Relaxed crystal structures

Dy2ThGa4 (Immm), relaxed in r2SCAN:
{"group": "Immm", "cell": {"a": 4.121, "b": 4.31, "c": 18.197}, "sites": [["Dy", "4i", 0, 0, 0.1843], ["Th", "2b", 0, 0.5, 0.5], ["Ga", "4i", 0, 0, 0.3526], ["Ga", "4j", 0.5, 0, 0.4321]]}

TaCo2B4 (Immm), relaxed in r2SCAN:
{"group": "Immm", "cell": {"a": 3.027, "b": 3.118, "c": 12.374}, "sites": [["Ta", "2a", 0, 0, 0], ["Co", "4j", 0.5, 0, 0.1865], ["B", "4i", 0, 0, 0.4245], ["B", "4j", 0.5, 0, 0.3479]]}
